Relaxed surfaces of C (R-3m)

Miller indices refer to the conventional cell with roughly a = 9.2 Å, c = 24.6 Å. A slab's termination, or an adsorbate's site, needn't be the most stable one. Unless it was free, the lattice is the bulk crystal's, which may come from another functional.

A (01-15) slab (C300), relaxed in r2SCAN+rVV10 with the first 120 atoms held:
300
Lattice="9.1504 0 0 4.5752 15.53 0 0 0 36.2912" pbc="T T F"
C 8.445 11.772 14.275
C 9.856 11.772 14.275
C 6.05 13.411 14.426
C 12.251 13.411 14.426
C 5.368 14.748 14.607
C 12.933 14.748 14.607
C 1.969 1.934 14.716
C 7.181 1.934 14.716
C 3.168 2.778 14.807
C 5.982 2.778 14.807
C 3.852 7.898 14.848
C 5.299 7.898 14.848
C 3.395 9.238 14.958
C 5.755 9.238 14.958
C 4.575 10.111 15.032
C 3.153 6.869 15.484
C 5.997 6.869 15.484
C 6.91 9.512 15.673
C 11.39 9.512 15.673
C 7.907 11.987 15.66
C 10.394 11.987 15.66
C 6.611 12.916 15.74
C 11.689 12.916 15.74
C 4.575 11.239 15.77
C 6.11 15.263 15.806
C 12.191 15.263 15.806
C 1.988 1.04 15.882
C 7.162 1.04 15.882
C 3.877 2.403 15.979
C 5.274 2.403 15.979
C 3.877 5.803 16.143
C 5.274 5.803 16.143
C 7.162 7.166 16.241
C 11.138 7.166 16.241
C 7.616 8.473 16.316
C 10.685 8.473 16.316
C 7.114 10.819 16.382
C 11.186 10.819 16.382
C 9.15 12.497 16.352
C 6.815 14.224 16.449
C 11.486 14.224 16.449
C 5.818 11.749 16.463
C 12.482 11.749 16.463
C 3.153 1.337 16.638
C 5.997 1.337 16.638
C 9.15 13.625 17.09
C 7.97 14.497 17.164
C 10.33 14.497 17.164
C 3.852 0.308 17.275
C 5.299 0.308 17.275
C 3.168 5.427 17.316
C 5.982 5.427 17.316
C 1.969 6.272 17.407
C 7.181 6.272 17.407
C 8.358 8.988 17.515
C 9.943 8.988 17.515
C 7.676 10.325 17.696
C 10.625 10.325 17.696
C 3.87 11.963 17.847
C 5.28 11.963 17.847
C 3.87 5.033 18.444
C 5.28 5.033 18.444
C 7.676 6.671 18.595
C 10.625 6.671 18.595
C 8.358 8.008 18.776
C 9.943 8.008 18.776
C 7.181 10.725 18.884
C 11.119 10.725 18.884
C 0.724 1.159 19.016
C 8.427 1.159 19.016
C 5.982 11.569 18.975
C 12.318 11.569 18.975
C 1.18 2.499 19.127
C 7.97 2.499 19.127
C 9.15 3.372 19.201
C 1.422 0.129 19.653
C 7.728 0.129 19.653
C 2.335 2.773 19.842
C 6.815 2.773 19.842
C 3.332 5.248 19.829
C 5.818 5.248 19.829
C 9.15 4.499 19.939
C 2.036 6.177 19.909
C 7.114 6.177 19.909
C 7.616 8.523 19.975
C 10.685 8.523 19.975
C 7.162 9.831 20.051
C 11.138 9.831 20.051
C 3.877 11.193 20.148
C 5.274 11.193 20.148
C 5.274 14.594 20.312
C 13.027 14.594 20.312
C 2.587 0.426 20.409
C 6.563 0.426 20.409
C 3.041 1.734 20.485
C 6.11 1.734 20.485
C 4.575 5.758 20.521
C 2.539 4.08 20.551
C 6.611 4.08 20.551
C 7.907 5.009 20.631
C 10.394 5.009 20.631
C 2.24 7.484 20.618
C 6.91 7.484 20.618
C 3.153 10.128 20.807
C 5.997 10.128 20.807
C 4.575 6.886 21.259
C 3.395 7.758 21.333
C 5.755 7.758 21.333
C 3.852 9.099 21.444
C 5.299 9.099 21.444
C 5.982 14.218 21.485
C 12.318 14.218 21.485
C 7.181 15.063 21.576
C 11.119 15.063 21.576
C 3.782 2.249 21.684
C 5.368 2.249 21.684
C 3.101 3.586 21.865
C 6.05 3.586 21.865
C 8.445 5.224 22.016
C 9.856 5.224 22.016
C 8.425 5.763 6.436
C 9.876 5.763 6.436
C 7.981 7.119 6.542
C 10.32 7.119 6.542
C 9.15 7.963 6.619
C 1.423 4.768 7.117
C 7.727 4.768 7.117
C 2.304 7.412 7.309
C 6.846 7.412 7.309
C 9.15 9.079 7.448
C 8.45 3.719 7.799
C 9.851 3.719 7.799
C 2.598 5.083 7.88
C 6.552 5.083 7.88
C 3.058 6.381 7.943
C 6.092 6.381 7.943
C 6.849 8.569 8.176
C 11.452 8.569 8.176
C 7.982 9.389 8.238
C 10.319 9.389 8.238
C 1.408 3.36 8.977
C 7.743 3.36 8.977
C 2.606 4.208 9.064
C 6.544 4.208 9.064
C 3.78 6.925 9.157
C 5.371 6.925 9.157
C 3.059 8.25 9.347
C 6.092 8.25 9.347
C 8.428 9.88 9.511
C 9.873 9.88 9.511
C 8.445 2.975 10.106
C 9.856 2.975 10.106
C 3.094 4.618 10.251
C 6.057 4.618 10.251
C 3.779 5.954 10.429
C 5.372 5.954 10.429
C 2.603 8.685 10.573
C 6.547 8.685 10.573
C 7.727 9.512 10.66
C 10.574 9.512 10.66
C 8.426 14.635 10.674
C 9.875 14.635 10.674
C 3.395 0.445 10.787
C 5.755 0.445 10.787
C 4.575 1.317 10.863
C 7.726 13.606 11.312
C 10.574 13.606 11.312
C 2.241 0.719 11.504
C 6.909 0.719 11.504
C 1.244 3.193 11.49
C 7.907 3.193 11.49
C 4.575 2.445 11.601
C 2.536 4.123 11.567
C 6.615 4.123 11.567
C 3.037 6.474 11.633
C 6.114 6.474 11.633
C 2.593 7.784 11.733
C 6.557 7.784 11.733
C 8.455 9.139 11.846
C 9.846 9.139 11.846
C 8.452 12.543 11.975
C 9.849 12.543 11.975
C 6.561 13.902 12.069
C 11.739 13.902 12.069
C 6.11 15.211 12.146
C 12.191 15.211 12.146
C 2.038 2.026 12.214
C 7.112 2.026 12.214
C 9.15 3.702 12.182
C 3.332 2.956 12.293
C 5.818 2.956 12.293
C 2.33 5.43 12.275
C 6.82 5.43 12.275
C 7.726 8.076 12.498
C 10.574 8.076 12.498
C 9.15 4.826 12.922
C 7.97 5.698 12.997
C 10.33 5.698 12.997
C 8.428 7.04 13.118
C 9.873 7.04 13.118
C 7.743 12.167 13.147
C 10.558 12.167 13.147
C 6.544 13.011 13.238
C 11.757 13.011 13.238
C 0.793 0.196 13.346
C 8.357 0.196 13.346
C 1.476 1.533 13.527
C 7.674 1.533 13.527
C 3.87 3.172 13.678
C 5.281 3.172 13.678
C 5.281 13.824 22.613
C 13.02 13.824 22.613
C 7.674 15.463 22.764
C 10.627 15.463 22.764
C 3.782 1.27 22.945
C 5.368 1.27 22.945
C 2.607 3.986 23.054
C 6.544 3.986 23.054
C 7.743 4.83 23.144
C 10.558 4.83 23.144
C 8.428 9.956 23.173
C 9.873 9.956 23.173
C 7.97 11.298 23.294
C 10.33 11.298 23.294
C 9.15 12.17 23.369
C 7.726 8.92 23.793
C 10.574 8.92 23.793
C 6.82 11.566 24.016
C 11.481 11.566 24.016
C 5.818 14.04 23.998
C 12.483 14.04 23.998
C 3.04 1.785 24.145
C 6.11 1.785 24.145
C 9.15 13.295 24.109
C 7.112 14.97 24.078
C 11.188 14.97 24.078
C 2.589 3.094 24.223
C 6.561 3.094 24.223
C 8.452 4.454 24.316
C 9.849 4.454 24.316
C 8.455 7.857 24.445
C 9.846 7.857 24.445
C 6.557 9.212 24.559
C 11.744 9.212 24.559
C 6.114 10.522 24.658
C 12.187 10.522 24.658
C 6.615 12.873 24.725
C 11.686 12.873 24.725
C 4.575 14.551 24.69
C 2.334 0.748 24.787
C 6.816 0.748 24.787
C 7.907 13.803 24.801
C 10.394 13.803 24.801
C 1.424 3.391 24.979
C 7.726 3.391 24.979
C 9.15 0.149 25.428
C 1.18 1.022 25.505
C 7.97 1.022 25.505
C 0.724 2.362 25.617
C 8.426 2.362 25.617
C 7.727 7.484 25.632
C 10.574 7.484 25.632
C 2.603 8.312 25.718
C 6.547 8.312 25.718
C 3.779 11.042 25.863
C 5.372 11.042 25.863
C 6.057 12.378 26.04
C 12.244 12.378 26.04
C 8.445 14.021 26.185
C 9.856 14.021 26.185
C 8.428 7.116 26.78
C 9.873 7.116 26.78
C 3.059 8.746 26.944
C 6.092 8.746 26.944
C 3.78 10.071 27.134
C 5.371 10.071 27.134
C 6.544 12.788 27.228
C 11.756 12.788 27.228
C 7.743 13.636 27.315
C 10.558 13.636 27.315
C 7.982 7.607 28.053
C 10.319 7.607 28.053
C 6.849 8.428 28.115
C 11.452 8.428 28.115
C 6.092 10.615 28.349
C 12.208 10.615 28.349
C 6.552 11.913 28.411
C 11.748 11.913 28.411
C 8.45 13.277 28.492
C 9.851 13.277 28.492
C 9.15 7.917 28.843
C 6.846 9.584 28.982
C 11.454 9.584 28.982
C 7.727 12.228 29.175
C 10.574 12.228 29.175
C 9.15 9.033 29.672
C 7.981 9.878 29.749
C 10.32 9.878 29.749
C 8.425 11.234 29.855
C 9.876 11.234 29.855
